Relaxed point defects in Ca3Al2Cu2S2O5 (I4/mmm)

Each is one defect in a periodic cell, named by the atoms that it adds and removes. Nearby atoms may have rearranged, and its site needn't be the most stable one. Unless it was free, the lattice is the bulk crystal's, which may come from another functional.

S in place of one Ca atom (Al18Ca26Cu18O45S19, charge +1, atomic moments summing to 0.8 μB), relaxed in r2SCAN:
126
Lattice="11.1223 0 0 0 11.1223 0 5.5612 5.5612 12.7978" pbc="T T T"
O 10.991 0.147 0.002
O 0.164 3.548 0.043
O 7.419 3.726 0.004
O 3.567 3.843 0.002
O 11.1 7.403 0.004
Ca 5.589 9.24 0.104
Al 3.788 3.696 1.747
Al 11.041 3.789 1.749
Al 11.134 11.043 1.747
Al 3.718 11.112 1.731
O 3.8 1.853 1.767
Al 7.423 3.699 1.775
Al 3.688 7.391 1.78
Al 7.456 7.373 1.781
Al 11.13 7.405 1.774
O 1.854 11.028 1.772
Al 7.437 11.144 1.781
O 9.302 3.621 2.05
O 5.572 3.748 2.042
O 5.572 7.363 2.006
O 7.467 9.259 2.007
O 11.082 9.257 2.034
O 7.383 1.865 2.081
O 3.608 5.52 2.097
O 7.46 5.53 2.102
O 11.208 5.528 2.056
O 1.842 7.446 2.076
O 9.299 7.371 2.105
O 3.74 9.243 2.068
O 5.585 11.088 2.07
O 9.311 11.221 2.097
O 11.32 1.871 2.372
O 1.84 3.511 2.372
S 1.525 2.185 3.296
Ca 5.502 1.832 3.507
Ca 5.557 5.554 3.539
Ca 1.876 9.324 3.508
Ca 5.57 9.258 3.528
Ca 9.278 9.273 3.539
Ca 9.204 1.842 3.635
Ca 1.866 5.625 3.636
Ca 9.269 5.561 3.566
S 3.7 3.699 4.917
S 7.405 3.701 4.927
S 3.719 7.417 4.91
S 7.412 7.417 4.904
S 11.132 7.425 4.925
S 3.707 11.12 4.887
S 7.411 11.111 4.91
S 11.132 11.13 4.912
S 11.061 3.769 5.022
Cu 5.532 3.706 6.391
Cu 12.966 3.724 6.392
Cu 3.711 5.569 6.396
Cu 7.399 5.574 6.407
Cu 5.558 7.414 6.419
Cu 9.259 7.439 6.397
Cu 12.987 7.462 6.418
Cu 3.707 9.29 6.371
Cu 7.407 9.273 6.412
Cu 11.129 9.295 6.388
Cu 5.531 11.122 6.369
Cu 9.266 11.119 6.386
Cu 12.979 11.139 6.359
Cu 3.687 12.967 6.358
Cu 7.375 12.969 6.414
Cu 11.099 12.985 6.395
Cu 9.225 3.71 6.466
Cu 11.121 5.609 6.469
S 5.572 5.552 7.909
S 9.253 5.58 7.92
S 12.993 5.575 7.898
S 5.56 9.27 7.895
S 9.278 9.259 7.903
S 12.985 9.28 7.917
S 5.551 12.967 7.914
S 9.253 12.959 7.899
S 12.976 12.977 7.884
Ca 14.83 7.427 9.238
Ca 7.404 11.121 9.236
Ca 7.428 7.404 9.258
Ca 11.123 7.435 9.281
Ca 11.126 11.121 9.255
Ca 14.848 11.104 9.251
Ca 7.395 14.83 9.283
Ca 11.149 14.805 9.257
Ca 14.83 14.827 9.258
O 11.151 5.555 10.66
O 14.811 5.582 10.708
O 5.571 7.407 10.679
O 7.425 9.261 10.679
O 9.25 11.142 10.706
O 12.998 11.11 10.732
O 14.842 12.953 10.728
O 9.276 14.801 10.658
O 7.428 5.555 10.832
O 9.278 7.403 10.834
O 12.975 7.431 10.758
O 11.103 9.291 10.79
O 14.856 9.258 10.83
O 5.572 11.095 10.824
O 7.399 12.975 10.76
O 11.141 12.954 10.772
O 5.54 14.85 10.793
O 12.999 14.813 10.773
Al 9.321 5.508 10.993
Al 12.969 5.548 10.996
Al 5.543 5.578 11.023
Al 5.601 9.23 11.04
Al 9.254 9.289 11.023
Al 12.965 9.271 11.027
Al 5.557 12.986 11.026
Al 9.283 12.983 10.995
Al 12.982 12.971 11.009
Ca 14.749 7.389 12.631
Ca 7.441 11.201 12.628
Ca 14.787 11.165 12.647
Ca 7.525 7.305 12.681
O 12.986 5.588 12.789
Ca 11.127 7.352 12.788
Ca 11.136 11.137 12.753
O 13.039 12.915 12.795
O 9.243 12.965 12.788
Ca 7.477 14.826 12.787
Ca 14.817 14.816 12.757
O 9.419 16.531 12.755

S in place of one Ca atom (Al18Ca26Cu18O45S19, charge -3, atomic moments summing to 0.8 μB), loosely relaxed in r2SCAN:
126
Lattice="11.1223 0 0 0 11.1223 0 5.5612 5.5612 12.7978" pbc="T T T"
Ca 5.556 1.84 0.011
O 7.416 3.795 0.028
Ca 1.86 5.581 0.034
Ca 5.594 5.594 0.024
O 3.753 7.43 0.008
O 7.409 7.395 0.038
O 11.093 7.425 0.005
O 7.421 11.125 0.026
Ca 1.856 2.028 0.082
Ca 5.636 9.238 0.07
Ca 9.194 9.231 0.072
O 1.859 11.112 1.085
O 11.021 1.919 1.615
O 3.811 1.911 1.651
Al 3.721 3.749 1.725
Al 11.111 3.758 1.715
Al 3.634 11.168 1.656
Al 11.203 11.17 1.657
Al 7.422 3.731 1.813
O 1.856 3.823 1.82
Al 7.418 7.435 1.83
Al 11.131 7.445 1.793
Al 3.705 7.45 1.795
Al 7.42 11.158 1.827
O 1.86 7.391 2.044
O 7.422 1.884 2.078
O 5.578 3.754 2.101
O 9.26 3.759 2.105
O 3.739 5.606 2.125
O 7.414 5.605 2.117
O 11.103 5.609 2.138
O 5.559 7.476 2.077
O 9.276 7.474 2.069
O 3.648 9.312 2.129
O 7.421 9.287 2.058
O 11.191 9.306 2.128
O 5.573 11.138 2.18
O 9.271 11.137 2.18
Ca 5.46 1.865 3.504
Ca 9.385 1.866 3.5
Ca 1.857 5.52 3.519
S 1.827 11.855 3.477
Ca 5.551 5.578 3.56
Ca 9.284 5.582 3.557
Ca 1.857 9.202 3.588
Ca 5.536 9.325 3.568
Ca 9.304 9.322 3.567
Cu 12.971 2.596 4.616
S 3.753 3.747 4.913
S 7.415 3.725 4.93
S 11.072 3.752 4.922
S 3.719 7.416 4.942
S 7.42 7.435 4.924
S 11.118 7.418 4.945
S 7.417 11.13 4.966
S 4.02 11.048 5.303
S 10.799 11.05 5.319
Cu 12.971 11.386 5.727
Cu 5.555 3.711 6.45
Cu 3.65 5.476 6.442
Cu 11.181 5.481 6.445
Cu 7.413 5.571 6.42
Cu 5.53 7.401 6.435
Cu 9.309 7.402 6.439
Cu 12.982 7.35 6.414
Cu 7.412 13.024 6.393
Cu 9.27 3.714 6.454
Cu 3.634 9.2 6.547
Cu 7.42 9.182 6.464
Cu 11.205 9.199 6.547
Cu 3.639 13.094 6.479
Cu 11.194 13.102 6.487
Cu 5.78 11.087 6.709
Cu 9.041 11.091 6.72
S 12.978 5.541 7.888
S 5.579 5.587 7.929
S 9.248 5.588 7.932
S 12.979 12.984 7.94
S 5.614 9.18 8.046
S 9.221 9.182 8.048
S 12.979 9.226 7.989
S 5.593 13.035 7.972
S 9.236 13.038 7.976
Ca 11.164 11.145 9.242
Ca 14.79 11.145 9.238
Ca 11.164 14.827 9.249
Ca 11.161 7.424 9.278
Ca 14.794 7.425 9.279
Ca 7.419 11.149 9.323
Ca 14.789 14.826 9.252
Ca 7.418 14.852 9.282
Ca 7.416 7.401 9.41
O 11.172 5.572 10.586
O 14.786 5.574 10.589
O 5.54 11.171 10.637
O 11.145 9.292 10.702
O 14.811 9.296 10.707
O 9.293 11.168 10.65
O 5.555 14.822 10.682
O 9.279 14.826 10.69
O 7.416 5.541 10.849
O 12.979 7.435 10.848
O 12.978 11.14 10.786
O 7.419 12.994 10.823
O 11.144 12.986 10.761
O 14.81 12.982 10.775
O 12.978 14.829 10.828
O 5.54 7.429 10.891
O 9.292 7.428 10.882
O 7.418 9.303 10.852
Al 5.495 5.537 11.043
Al 9.34 5.54 11.045
Al 12.977 5.569 11.022
Al 5.528 9.331 11.009
Al 9.309 9.328 11.01
Al 12.975 9.287 11.038
Al 5.541 12.99 11.007
Al 9.296 12.992 11.01
Al 12.974 12.982 11.039
Ca 7.408 14.788 12.678
O 16.251 16.507 12.75
Ca 14.837 7.388 12.791
O 9.392 9.54 12.761
O 16.572 9.57 12.757
Ca 14.794 11.159 12.773
O 9.715 16.526 12.751

S in place of one Cu atom (Al18Ca27Cu17O45S19, charge +1), loosely relaxed in r2SCAN:
126
Lattice="11.1223 0 0 0 11.1223 0 5.5612 5.5612 12.7978" pbc="T T T"
O 0.021 0.047 0.009
Ca 5.577 1.858 0.022
O 0.035 3.661 0.008
O 11.113 7.412 0.013
Al 7.398 3.732 1.742
Al 7.4 11.099 1.744
Al 3.715 3.711 1.764
Al 11.132 3.699 1.776
Al 3.725 7.411 1.755
Al 7.412 7.412 1.765
Al 11.123 7.415 1.776
Al 3.72 11.121 1.762
Al 11.13 11.129 1.776
O 3.726 1.855 2.045
O 7.373 1.855 1.954
O 9.261 3.719 2.014
O 3.716 5.562 2.033
O 1.863 7.411 2.034
O 5.564 7.411 2.046
O 3.724 9.265 2.021
O 9.259 11.112 2.027
O 1.863 3.704 2.08
O 5.559 3.717 2.057
O 7.414 5.568 2.055
O 11.131 5.556 2.071
O 9.271 7.412 2.059
O 7.413 9.259 2.05
O 11.132 9.272 2.068
O 1.867 11.126 2.068
O 5.563 11.116 2.067
O 11.123 1.852 2.158
Ca 9.158 1.863 3.374
Ca 1.901 1.855 3.51
Ca 5.567 1.858 3.518
Ca 1.9 5.586 3.492
Ca 5.569 5.562 3.518
Ca 9.249 5.571 3.495
Ca 1.917 9.235 3.472
Ca 5.571 9.263 3.515
Ca 9.248 9.253 3.488
S 3.714 3.712 4.912
S 7.46 3.703 4.927
S 3.725 7.409 4.906
S 7.416 7.411 4.91
S 3.729 11.12 4.903
S 7.467 11.127 4.927
S 11.19 3.908 4.995
S 11.136 7.426 4.962
S 11.244 10.88 4.963
S 10.613 12.857 5.588
Cu 5.548 3.711 6.398
Cu 7.41 5.537 6.397
Cu 3.72 5.557 6.407
Cu 5.573 7.403 6.413
Cu 9.23 7.41 6.398
Cu 13.037 7.423 6.413
Cu 3.749 9.264 6.389
Cu 7.39 9.275 6.383
Cu 5.56 11.137 6.391
Cu 3.691 12.981 6.409
Cu 7.338 12.997 6.418
Cu 9.336 3.657 6.523
Cu 13.005 3.725 6.486
Cu 11.156 5.637 6.479
Cu 11.127 9.219 6.5
Cu 13.066 11.089 6.497
Cu 9.246 11.176 6.566
S 5.57 5.558 7.902
S 9.267 5.563 7.89
S 13.002 5.585 7.937
S 13.009 9.241 7.938
S 5.571 9.274 7.899
S 9.26 9.274 7.888
S 5.542 12.977 7.919
S 13.001 12.974 7.918
S 9.144 12.997 8.048
Ca 7.408 7.414 9.271
Ca 11.129 7.417 9.3
Ca 14.845 7.416 9.275
Ca 7.381 11.124 9.307
Ca 11.132 11.148 9.273
Ca 14.841 11.132 9.278
Ca 7.382 14.838 9.304
Ca 11.135 14.81 9.274
Ca 14.837 14.821 9.276
O 11.124 5.553 10.713
O 5.561 7.416 10.737
O 9.269 7.417 10.73
O 7.417 9.261 10.74
O 11.121 9.282 10.719
O 9.262 11.124 10.733
O 12.982 11.131 10.721
O 9.264 14.831 10.745
O 12.984 14.823 10.727
O 7.418 5.569 10.756
O 14.832 5.57 10.774
O 12.979 7.418 10.783
O 14.834 9.262 10.778
O 5.559 11.117 10.78
O 7.4 12.981 10.792
O 11.124 12.978 10.756
O 14.84 12.978 10.772
O 5.558 14.838 10.783
Al 5.565 5.569 11.031
Al 9.279 5.563 11.007
Al 12.969 5.55 11.002
Al 5.568 9.265 11.029
Al 9.273 9.272 11.006
Al 12.969 9.285 11.001
Al 5.556 12.976 11.042
Al 9.263 12.976 11.004
Al 12.983 12.976 11.004
Ca 14.804 7.417 12.688
Ca 14.824 14.828 12.749
O 9.286 5.574 12.785
Ca 7.44 7.413 12.751
O 9.268 9.266 12.785
O 12.944 9.324 12.774
Ca 7.424 11.135 12.784
Ca 11.119 11.137 12.766
Ca 14.826 11.123 12.758
O 9.28 12.968 12.782
O 12.98 12.972 12.787
Ca 7.426 14.821 12.772
Ca 11.12 14.813 12.768
O 12.945 16.634 12.776

S in place of one Al atom (Al17Ca27Cu18O45S19, charge +1), loosely relaxed in r2SCAN:
126
Lattice="11.1223 0 0 0 11.1223 0 5.5612 5.5612 12.7978" pbc="T T T"
Ca 1.838 2.016 0.03
Ca 5.556 5.56 0.048
Ca 9.099 9.279 0.03
Ca 9.275 1.844 0.175
O 0.18 10.906 0.224
Al 11.128 3.822 1.74
Al 7.3 11.113 1.745
O 11.176 2.035 1.821
Al 3.699 3.725 1.769
Al 7.398 3.722 1.771
Al 11.15 7.31 1.754
Al 3.698 7.423 1.765
Al 7.391 7.418 1.77
S 11.382 10.853 1.799
Al 3.814 11.09 1.752
O 9.085 11.064 1.841
O 3.619 1.804 2.02
O 7.385 1.874 2.015
O 5.533 3.708 2.049
O 9.248 3.735 2.016
O 3.716 5.581 2.023
O 5.537 7.401 2.029
O 9.31 7.5 2.018
O 7.341 9.237 2.049
O 11.228 9.296 2.006
O 1.821 11.005 1.975
O 1.881 3.775 2.053
O 7.41 5.585 2.053
O 1.845 7.431 2.096
O 3.693 9.275 2.098
O 11.11 5.577 2.187
O 5.546 11.135 2.188
Ca 9.343 1.776 3.365
Ca 1.783 1.908 3.489
Ca 5.552 1.879 3.541
Ca 5.55 5.568 3.526
Ca 9.241 5.57 3.541
Ca 9.204 9.333 3.498
Ca 1.881 5.563 3.553
Ca 5.56 9.239 3.556
Ca 1.946 9.174 3.68
S 3.703 3.71 4.906
S 7.41 3.71 4.895
S 11.118 3.697 4.909
S 3.724 7.396 4.941
S 7.411 7.416 4.909
S 11.117 7.441 4.916
S 3.678 11.125 4.91
S 7.421 11.127 4.912
S 11.14 11.107 4.92
Cu 5.563 3.714 6.399
Cu 9.27 3.694 6.372
Cu 12.972 3.712 6.404
Cu 3.72 5.548 6.427
Cu 7.403 5.55 6.399
Cu 11.12 5.562 6.39
Cu 5.573 7.405 6.428
Cu 9.258 7.42 6.404
Cu 12.98 7.405 6.427
Cu 3.72 9.27 6.427
Cu 7.407 9.277 6.406
Cu 11.117 9.273 6.433
Cu 5.554 11.13 6.39
Cu 9.275 11.123 6.397
Cu 12.981 11.125 6.434
Cu 3.699 12.981 6.398
Cu 7.427 12.976 6.378
Cu 11.126 12.972 6.4
S 9.249 5.561 7.885
S 12.996 5.56 7.918
S 5.56 9.249 7.918
S 9.257 9.264 7.914
S 12.985 9.257 7.917
S 5.558 12.996 7.884
S 9.271 12.972 7.9
S 12.981 12.986 7.914
S 5.553 5.569 7.964
Ca 11.115 7.42 9.238
Ca 7.412 11.125 9.226
Ca 14.826 11.128 9.238
Ca 7.415 14.829 9.234
Ca 11.116 14.83 9.227
Ca 7.401 7.408 9.308
Ca 11.127 11.113 9.262
Ca 14.835 14.839 9.309
Ca 14.844 7.402 9.352
O 11.096 5.562 10.633
O 5.56 11.149 10.634
O 7.406 9.272 10.74
O 11.119 9.259 10.733
O 9.261 11.12 10.743
O 12.983 11.124 10.729
O 7.422 12.981 10.731
O 11.122 12.979 10.739
O 9.262 14.822 10.727
O 12.968 14.837 10.743
O 7.408 5.543 10.821
O 9.256 7.413 10.759
O 12.97 7.408 10.751
O 14.837 9.276 10.75
O 14.828 12.985 10.765
O 5.579 14.833 10.807
O 14.847 5.55 10.972
Al 9.283 5.569 11.009
Al 12.925 5.568 11.029
O 5.569 7.393 10.981
Al 5.554 9.319 11.028
Al 9.274 9.27 10.995
Al 12.974 9.27 11.009
Al 5.552 12.962 11.009
Al 9.287 12.957 10.972
Al 12.97 12.968 10.997
Al 5.577 5.539 11.081
Ca 7.536 14.71 12.563
Ca 11.124 7.462 12.716
Ca 7.464 11.133 12.692
Ca 14.782 11.121 12.715
Ca 11.114 14.779 12.689
O 9.262 9.27 12.783
O 12.939 9.306 12.786
O 5.594 9.554 12.775
O 5.624 12.913 12.791
O 9.248 12.998 12.772
O 12.964 12.972 12.784
O 9.347 16.619 12.79
O 12.7 16.653 12.779

Ca in place of one O atom (Al18Ca28Cu18O44S18, charge +2), loosely relaxed in r2SCAN:
126
Lattice="11.1223 0 0 0 11.1223 0 5.5612 5.5612 12.7978" pbc="T T T"
Ca 5.548 5.594 0.031
Ca 5.549 9.233 0.038
O 0.194 3.869 0.15
O 11.101 7.418 0.055
O 0.187 10.96 0.149
Ca 5.39 1.856 0.161
Ca 10.414 1.858 0.726
Al 7.432 3.702 1.694
Al 7.452 7.412 1.741
Al 7.43 11.127 1.694
Al 3.73 3.745 1.798
Al 3.766 7.414 1.775
Al 11.152 7.418 1.837
Al 3.735 11.084 1.798
O 7.481 1.855 1.857
O 3.7 1.854 1.963
O 9.389 3.622 1.969
Al 11.287 3.975 1.966
O 7.475 5.516 1.979
O 1.926 7.418 2.017
O 3.814 9.245 2.048
O 7.468 9.31 1.977
Al 11.287 10.866 1.969
O 9.376 11.201 1.964
O 5.588 3.664 2.055
O 3.806 5.583 2.053
O 5.638 7.41 2.051
O 9.257 7.417 2.052
O 5.589 11.168 2.061
O 1.943 3.798 2.222
O 1.949 11.025 2.215
O 11.154 5.679 2.306
O 11.153 9.158 2.303
Ca 1.887 1.851 3.542
Ca 5.577 1.855 3.543
Ca 5.621 5.55 3.527
Ca 5.622 9.276 3.528
Ca 9.305 1.85 3.621
Ca 1.97 5.644 3.644
Ca 9.244 5.586 3.581
Ca 1.97 9.188 3.641
Ca 9.242 9.245 3.577
S 3.757 3.711 4.927
S 7.428 3.699 4.886
S 11.136 3.725 4.911
S 7.419 7.415 4.91
S 3.756 11.121 4.926
S 7.428 11.131 4.886
S 11.137 11.105 4.905
S 3.765 7.416 4.955
S 11.148 7.416 5.006
Cu 5.576 3.71 6.411
Cu 9.278 3.698 6.381
Cu 12.991 3.711 6.393
Cu 7.405 5.541 6.415
Cu 3.729 5.555 6.434
Cu 11.116 5.553 6.429
Cu 5.604 7.41 6.423
Cu 9.243 7.411 6.417
Cu 3.731 9.279 6.432
Cu 7.404 9.289 6.413
Cu 11.115 9.285 6.424
Cu 5.578 11.128 6.408
Cu 9.276 11.131 6.38
Cu 12.992 11.121 6.387
Cu 3.719 12.978 6.409
Cu 7.402 12.977 6.402
Cu 11.135 12.973 6.359
Cu 13.006 7.42 6.479
S 9.226 5.55 7.897
S 12.994 5.541 7.921
S 5.564 5.577 7.943
S 5.564 9.252 7.939
S 9.227 9.278 7.894
S 12.993 9.291 7.922
S 5.574 12.976 7.914
S 9.24 12.975 7.875
S 12.985 12.975 7.869
Ca 11.029 7.416 9.18
Ca 14.831 7.415 9.212
Ca 11.068 11.174 9.177
Ca 11.068 14.776 9.177
Ca 7.414 7.415 9.258
Ca 7.378 11.121 9.277
Ca 14.856 11.129 9.254
Ca 7.379 14.831 9.279
Ca 14.855 14.823 9.255
O 12.849 7.417 10.528
O 11.06 5.499 10.584
O 11.06 9.334 10.591
O 12.973 11.164 10.645
O 12.971 14.786 10.643
O 7.402 9.227 10.748
O 9.208 11.143 10.739
O 11.101 12.974 10.695
O 9.211 14.808 10.738
O 7.404 5.603 10.752
O 14.788 5.599 10.833
O 9.279 7.415 10.809
O 14.791 9.231 10.834
O 5.539 11.111 10.802
O 7.39 12.977 10.815
O 14.836 12.976 10.774
O 5.537 14.843 10.799
Al 12.844 5.445 10.854
Al 12.847 9.382 10.855
Al 9.279 5.519 10.983
Al 9.277 9.31 10.984
Al 9.276 12.976 11
Al 12.946 12.976 10.96
Al 5.57 5.539 11.145
O 5.522 7.414 11.137
Al 5.57 9.29 11.144
Al 5.552 12.978 11.065
Ca 13.98 7.409 12.255
Ca 7.69 7.412 12.594
O 12.799 5.532 12.682
O 12.806 9.296 12.682
Ca 7.502 11.196 12.733
Ca 14.797 11.181 12.718
Ca 7.502 14.759 12.743
Ca 14.801 14.774 12.731
O 9.284 9.305 12.79
O 9.341 12.974 12.786
O 12.97 12.973 12.753
O 9.29 16.647 12.789

Ca in place of one O atom (Al18Ca28Cu18O44S18, charge +4), loosely relaxed in r2SCAN:
126
Lattice="11.1223 0 0 0 11.1223 0 5.5612 5.5612 12.7978" pbc="T T T"
O 11.121 7.413 0.006
O 11.124 4.231 0.081
O 11.122 10.597 0.082
Ca 11.123 1.853 1.112
Al 3.7 3.669 1.733
Al 7.421 3.669 1.733
Al 3.699 7.414 1.742
Al 7.425 7.413 1.742
Al 3.701 11.159 1.734
Al 7.422 11.159 1.734
Al 11.124 4.274 1.818
Al 11.122 7.415 1.787
Al 11.123 10.554 1.819
O 5.561 3.67 1.964
O 3.633 5.479 2.027
O 7.491 5.477 2.029
O 1.899 7.414 1.964
O 9.224 7.415 1.967
O 3.633 9.35 2.029
O 7.49 9.35 2.026
O 5.561 11.158 1.964
O 3.664 1.853 2.061
O 7.459 1.853 2.062
O 1.561 3.445 2.065
O 9.566 3.442 2.063
O 5.562 7.413 2.067
O 1.559 11.384 2.064
O 9.562 11.382 2.066
O 11.122 5.796 2.5
O 11.123 9.033 2.501
Ca 5.561 1.853 3.52
Ca 5.561 5.525 3.491
Ca 5.561 9.303 3.491
Ca 1.933 5.63 3.68
Ca 9.19 5.629 3.681
Ca 1.934 9.2 3.681
Ca 9.189 9.2 3.68
Ca 1.97 1.853 3.778
Ca 9.152 1.854 3.777
S 3.726 3.721 4.909
S 7.394 3.72 4.91
S 3.729 7.416 4.914
S 7.391 7.416 4.912
S 3.726 11.112 4.909
S 7.394 11.112 4.91
S 11.122 3.678 4.953
S 11.122 11.156 4.954
S 11.122 7.418 5.082
Cu 5.557 3.708 6.414
Cu 9.265 3.714 6.423
Cu 12.98 3.712 6.424
Cu 11.122 5.546 6.433
Cu 3.723 5.553 6.417
Cu 7.398 5.551 6.415
Cu 5.56 7.414 6.376
Cu 3.725 9.283 6.416
Cu 7.396 9.284 6.413
Cu 11.122 9.296 6.433
Cu 5.557 11.132 6.416
Cu 9.264 11.123 6.428
Cu 12.981 11.124 6.427
Cu 3.712 12.98 6.413
Cu 7.407 12.98 6.413
Cu 9.223 7.42 6.455
Cu 13.018 7.421 6.461
Cu 11.119 12.979 6.474
S 9.25 5.545 7.919
S 12.994 5.545 7.92
S 5.561 5.598 7.905
S 5.562 9.233 7.904
S 9.249 9.287 7.921
S 12.994 9.288 7.922
S 5.561 12.978 7.878
S 9.237 12.977 7.911
S 13.006 12.977 7.911
Ca 7.451 7.415 9.14
Ca 14.794 7.415 9.141
Ca 11.122 7.416 9.192
Ca 7.387 11.12 9.216
Ca 11.122 11.131 9.195
Ca 14.857 11.119 9.216
Ca 7.387 14.831 9.216
Ca 11.122 14.82 9.195
Ca 14.857 14.831 9.217
O 11.122 12.975 10.628
O 11.122 5.527 10.695
O 7.371 5.633 10.738
O 14.874 5.634 10.738
O 9.306 7.414 10.666
O 12.939 7.414 10.666
O 7.371 9.194 10.737
O 14.875 9.194 10.739
O 11.122 9.302 10.696
O 9.234 11.119 10.729
O 13.01 11.118 10.728
O 5.56 11.152 10.658
O 5.561 14.798 10.659
O 9.235 14.832 10.727
O 13.009 14.831 10.73
O 7.433 12.975 10.797
O 14.811 12.975 10.796
Al 9.305 5.529 10.927
Al 12.939 5.53 10.927
Al 9.305 9.298 10.926
Al 12.939 9.298 10.926
Al 9.314 12.975 10.946
Al 12.931 12.974 10.947
Al 5.561 12.975 10.999
Al 5.561 5.487 11.147
Al 5.562 9.341 11.146
O 5.562 7.414 11.596
Ca 7.814 7.413 12.388
Ca 14.431 7.414 12.388
Ca 7.53 11.246 12.59
Ca 14.716 11.244 12.588
Ca 7.53 14.704 12.589
Ca 14.716 14.703 12.59
O 9.252 5.594 12.743
O 12.992 5.596 12.743
O 9.251 9.233 12.743
O 12.993 9.233 12.743
Ca 11.122 7.414 12.793
Ca 11.122 11.106 12.782
O 9.374 12.975 12.754
O 12.872 12.973 12.755
Ca 11.124 14.843 12.783

Ca in place of one O atom (Al18Ca28Cu18O44S18, charge +3, atomic moments summing to 0.4 μB), loosely relaxed in r2SCAN:
126
Lattice="11.1223 0 0 0 11.1223 0 5.5612 5.5612 12.7978" pbc="T T T"
O 3.655 0.055 0.01
O 7.689 0.203 0.008
O 10.951 0.178 0.03
Ca 5.523 1.854 0.001
O 7.689 3.508 0.007
O 10.952 3.526 0.03
O 3.651 3.652 0.009
Ca 5.522 5.579 0.043
Ca 5.522 9.248 0.038
Ca 9.436 1.852 1.214
Al 3.696 3.675 1.778
Al 7.425 3.706 1.802
Al 11.168 3.915 1.788
Al 3.718 7.416 1.794
Al 7.434 7.414 1.772
Al 11.152 7.415 1.755
Al 11.169 10.913 1.789
Al 7.423 11.125 1.802
Al 3.697 11.154 1.778
O 5.592 3.675 1.944
O 5.592 11.154 1.947
O 3.717 5.527 2.034
O 7.455 5.525 2.004
O 9.271 7.415 2.014
O 3.716 9.303 2.036
O 7.456 9.305 2.001
O 3.713 1.854 2.123
O 1.795 3.632 2.064
O 11.147 5.631 2.064
O 1.896 7.414 2.065
O 5.577 7.415 2.076
O 11.148 9.198 2.068
O 1.795 11.198 2.062
O 7.492 1.854 2.265
O 9.387 3.674 2.32
O 9.388 11.155 2.322
Ca 5.576 5.544 3.523
Ca 5.576 9.285 3.522
Ca 1.872 1.853 3.614
Ca 5.563 1.854 3.564
Ca 1.891 5.579 3.554
Ca 9.278 5.602 3.583
Ca 1.891 9.25 3.555
Ca 9.278 9.227 3.584
Ca 9.215 1.854 4.037
S 3.724 3.699 4.895
S 3.726 7.414 4.905
S 7.436 7.415 4.887
S 11.126 7.415 4.912
S 3.723 11.131 4.896
S 7.399 3.73 4.97
S 11.148 3.705 4.965
S 7.399 11.099 4.971
S 11.149 11.126 4.964
Cu 5.59 7.415 6.345
Cu 5.552 3.692 6.422
Cu 12.988 3.703 6.41
Cu 3.718 5.534 6.357
Cu 7.433 5.578 6.413
Cu 11.129 5.579 6.409
Cu 9.277 7.412 6.416
Cu 12.978 7.414 6.362
Cu 7.434 9.25 6.413
Cu 3.718 9.294 6.355
Cu 11.129 9.252 6.406
Cu 5.551 11.143 6.421
Cu 12.988 11.134 6.41
Cu 3.709 12.978 6.408
Cu 9.29 3.744 6.474
Cu 9.291 11.089 6.473
Cu 7.397 12.975 6.486
Cu 11.157 12.976 6.503
S 12.972 5.544 7.869
S 5.588 5.551 7.864
S 9.282 5.569 7.935
S 5.588 9.281 7.863
S 9.283 9.26 7.933
S 12.972 9.287 7.867
S 5.559 12.977 7.945
S 9.273 12.976 7.921
S 13.007 12.977 7.94
Ca 14.841 7.416 8.873
Ca 7.434 7.415 9.221
Ca 11.112 7.416 9.239
Ca 14.837 11.14 9.227
Ca 14.837 14.812 9.229
Ca 7.43 11.119 9.257
Ca 11.134 11.106 9.275
Ca 7.43 14.833 9.257
Ca 11.135 14.846 9.276
O 12.983 7.416 10.546
O 14.849 5.553 10.559
O 5.591 7.415 10.606
O 14.85 9.278 10.558
O 9.262 7.415 10.724
O 11.135 12.976 10.688
O 7.411 5.553 10.799
O 7.411 9.277 10.795
O 5.571 11.122 10.802
O 9.28 11.112 10.782
O 12.992 11.11 10.816
O 7.445 12.976 10.766
O 14.828 12.976 10.799
O 5.57 14.831 10.799
O 9.281 14.841 10.782
O 12.992 14.842 10.821
O 11.141 5.578 10.856
O 11.14 9.253 10.857
Al 5.589 5.533 10.986
Al 12.966 5.543 10.997
Al 9.277 5.575 11.032
Al 5.59 9.296 10.985
Al 9.276 9.256 11.033
Al 12.966 9.288 10.996
Al 5.573 12.976 11.018
Al 9.314 12.976 10.989
Al 12.956 12.975 11.017
Ca 14.814 7.416 11.691
Ca 7.46 7.413 12.688
Ca 7.516 11.205 12.672
Ca 14.787 11.205 12.703
Ca 7.516 14.748 12.67
Ca 14.785 14.746 12.706
O 5.613 12.978 12.788
O 9.318 12.977 12.793
O 12.93 12.973 12.796
